Relaxed structures: P42/mnm MoO2(100) on Fd-3m LaRh2(111)

2 cells of MoO2(100) on 1 of LaRh2(111), with [01-1] along [10-1]; the film is strained by −0.3% and −4.9% in the plane and +3.5% along its normal. The learned potential PET-MAD placed the film on the substrate, for up to three pairs of terminations. DFT then relaxed up to 6 Å on each side of the interface, with the rest of the substrate held and the rest of the film rigid, and the same atoms of each slab alone.

The interface (6 La, 10 Mo, 20 O and 12 Rh atoms), relaxed in r2SCAN+rVV10:
48
Lattice="5.3938 0 0 -2.6969 4.6712 0 0 0 40.32" pbc="T T F"
La 0.008 3.122 7.061
Rh 1.337 0.762 8.506
Rh 4.074 0.768 8.513
Rh 2.703 3.136 8.512
La -0.001 3.112 10.257
Rh 2.698 1.554 10.634
La 2.694 4.67 11.255
Rh 2.697 0 12.894
Rh -1.348 2.336 12.894
Rh 1.348 2.336 12.894
La 2.674 4.65 14.569
Rh -0.027 3.106 15.071
La 2.654 1.526 15.702
Rh -0.02 1.529 17.19
Rh -1.373 3.874 17.236
Rh 1.284 3.848 17.426
La 2.713 1.538 19.123
Rh 2.638 4.646 19.467
O -1.017 2.507 20.561
O 1.302 0.796 20.869
Mo -1.978 3.741 21.832
Mo -0.392 1.294 21.926
O 3.256 1.942 22.748
O 1.827 4.309 22.841
O -0.883 4.281 23.298
O 0.611 1.964 23.387
Mo 2.252 1.239 24.371
Mo 0.724 3.769 24.399
O 3.825 0.73 25.436
O 2.391 3.031 25.352
O 1.11 0.698 25.87
O -0.273 3.068 25.894
Mo -0.523 1.343 26.914
Mo -1.871 3.678 26.914
O 3.276 1.978 27.99
O 1.928 4.314 27.99
O 0.571 1.974 28.414
O -0.777 4.309 28.414
Mo 2.189 1.351 29.42
Mo 0.84 3.687 29.42
O 3.792 0.719 30.548
O 2.444 3.054 30.548
O 1.154 0.752 31.063
O -0.194 3.087 31.063
Mo -0.525 1.339 31.926
Mo -1.873 3.675 31.926
O -0.033 0.068 33.26
O -1.381 2.404 33.26

The strained slab of P42/mnm MoO2(100) alone (10 Mo and 20 O atoms), relaxed in r2SCAN+rVV10:
30
Lattice="5.3938 0 0 -2.6969 4.6712 0 0 0 25.92" pbc="T T F"
O 0.452 0.318 6.728
O -0.916 2.691 6.724
Mo -0.614 1.288 8.005
Mo -1.884 3.663 8.068
O 2.997 1.857 8.668
O 1.691 4.126 8.671
O 0.379 1.857 9.436
O -0.833 4.272 9.493
Mo 2.068 1.433 10.468
Mo 0.858 3.533 10.465
O 3.747 0.688 11.372
O 2.494 3.079 11.463
O 1.092 0.742 11.961
O -0.233 3.033 11.959
Mo -0.531 1.334 12.982
Mo -1.879 3.669 12.982
O 3.268 1.97 14.058
O 1.92 4.305 14.058
O 0.563 1.965 14.482
O -0.785 4.301 14.482
Mo 2.181 1.343 15.488
Mo 0.832 3.678 15.488
O 3.784 0.71 16.616
O 2.436 3.045 16.616
O 1.146 0.743 17.131
O -0.202 3.079 17.131
Mo -0.532 1.331 17.994
Mo -1.881 3.666 17.994
O 5.353 0.059 19.328
O 4.005 2.395 19.328

The interface (6 La, 10 Mo, 20 O and 12 Rh atoms), relaxed in r2SCAN+rVV10:
48
Lattice="5.3938 0 0 -2.6969 4.6712 0 0 0 40.32" pbc="T T F"
Rh 0.007 0.001 6.56
La 0 3.104 6.787
Rh 1.365 0.775 8.598
Rh 4.032 0.78 8.594
Rh 2.696 3.092 8.59
La -0.002 3.107 10.19
Rh 2.698 1.551 10.8
La 2.695 4.665 11.329
Rh 2.697 0 13.002
Rh -1.348 2.336 13.002
Rh 1.348 2.336 13.002
La 0.018 0.017 14.605
Rh 0.006 3.127 15.192
La 2.728 1.582 15.747
Rh 1.439 4.005 17.232
Rh 0.092 1.625 17.381
Rh -1.281 3.974 17.355
La 2.75 1.706 19.122
O 3.212 0.349 20.963
O 1.469 2.392 20.975
Mo 0.228 3.453 22.182
Mo 1.794 0.901 22.289
O 0.048 1.565 23.064
O -1.403 3.894 23.199
O 1.299 3.902 23.635
O 2.775 1.552 23.733
Mo 4.443 0.873 24.709
Mo 2.906 3.393 24.739
O -0.811 2.648 25.687
O 0.622 0.353 25.771
O 3.307 0.323 26.216
O 1.915 2.682 26.229
Mo 1.668 0.965 27.256
Mo 0.32 3.3 27.256
O 0.074 1.6 28.332
O -1.275 3.936 28.332
O 2.762 1.596 28.756
O 1.414 3.932 28.756
Mo 4.38 0.974 29.762
Mo 3.031 3.309 29.762
O 0.589 0.341 30.89
O -0.759 2.676 30.89
O 3.345 0.374 31.405
O 1.997 2.71 31.405
Mo 1.667 0.962 32.268
Mo 0.318 3.297 32.268
O 0.81 2.026 33.602
O -0.538 4.361 33.602
